Relaxed point defects in Hf2BN (Cmcm)

Each is one defect in a periodic cell, named by the atoms that it adds and removes. Nearby atoms may have rearranged, and its site needn't be the most stable one. Unless it was free, the lattice is the bulk crystal's, which may come from another functional.

As in place of one N atom (AsB18Hf36N17), relaxed in r2SCAN:
72
Lattice="0 0 9.539 5.0027 -9.2581 0 20.0108 -18.5162 0" pbc="T T T"
N 21.666 -24.233 0.795
Hf 21.675 -22.037 0.795
B 18.309 -19.072 0.795
Hf 16.692 -17.194 0.795
N 13.353 -14.975 0.795
Hf 13.344 -12.779 0.795
Hf 10.005 -12.588 0.795
B 6.705 -9.814 0.795
B 10.005 -9.74 0.795
Hf 5.003 -8.161 0.795
Hf 8.321 -7.935 0.795
As 5.003 -5.786 0.795
N 20.011 -22.057 2.39
Hf 20.011 -19.879 2.404
Hf 16.665 -19.845 2.399
B 18.332 -18.096 2.393
B 15.008 -18.027 2.383
Hf 15.008 -14.963 2.373
N 11.712 -12.769 2.412
Hf 8.349 -10.587 2.399
B 6.682 -8.838 2.393
N 3.296 -3.51 2.412
Hf 11.828 -14.914 2.506
Hf 3.18 -5.656 2.506
N 21.621 -24.243 4.02
Hf 21.667 -22.036 3.995
B 18.339 -19.006 3.981
Hf 16.677 -17.195 3.98
N 13.398 -14.985 4.02
Hf 10.005 -12.803 3.98
Hf 13.352 -12.778 3.995
B 6.675 -9.748 3.981
B 10.005 -9.713 3.982
Hf 5.003 -7.925 3.96
Hf 8.337 -7.937 3.98
N 5.003 -5.721 3.979
N 20.011 -22.042 5.564
Hf 16.666 -19.848 5.564
Hf 20.011 -19.842 5.564
B 15.008 -18.046 5.564
B 18.347 -18.048 5.564
Hf 11.666 -14.951 5.564
Hf 15.008 -14.945 5.564
N 11.673 -12.783 5.564
Hf 8.347 -10.59 5.564
B 6.667 -8.79 5.564
Hf 3.342 -5.693 5.564
N 3.335 -3.525 5.564
N 21.621 -24.243 7.109
Hf 21.667 -22.036 7.134
B 18.339 -19.006 7.148
Hf 16.677 -17.195 7.149
N 13.398 -14.985 7.109
Hf 10.005 -12.803 7.149
Hf 13.352 -12.778 7.134
B 6.675 -9.748 7.148
B 10.005 -9.713 7.147
Hf 8.337 -7.937 7.149
N 5.003 -5.721 7.149
Hf 5.003 -7.925 7.169
Hf 11.828 -14.914 8.622
Hf 3.18 -5.656 8.622
N 20.011 -22.057 8.739
Hf 20.011 -19.879 8.725
Hf 16.665 -19.845 8.73
B 18.332 -18.096 8.736
B 15.008 -18.027 8.746
N 11.712 -12.769 8.717
Hf 8.349 -10.587 8.73
B 6.682 -8.838 8.736
N 3.296 -3.51 8.717
Hf 15.008 -14.963 8.755
